Relaxed crystal structures

NbOCl2 (P21/c), relaxed in r2SCAN+rVV10:
{"group": "P2_1/a", "cell": {"a": 12.905, "b": 3.863, "c": 6.705, "beta": 105.68}, "sites": [["Nb", "4e", -0.0003, 0.0303, 0.2184], ["O", "4e", -0.0016, 0.5023, 0.2247], ["Cl", "4e", 0.1566, 0.0006, 0.0831], ["Cl", "4e", 0.1349, -0.0002, 0.5688]]}

NbOCl2 (C2), relaxed in vdW-DF2:
{"group": "C2", "cell": {"a": 13.256, "b": 3.947, "c": 6.925, "beta": 105.92}, "sites": [["Nb", "4c", -0.0002, 0, 0.2191], ["O", "4c", -0.0009, 0.4668, 0.2261], ["Cl", "4c", 0.156, 0.962, 0.0831], ["Cl", "4c", 0.1343, 0.9569, 0.5695]]}
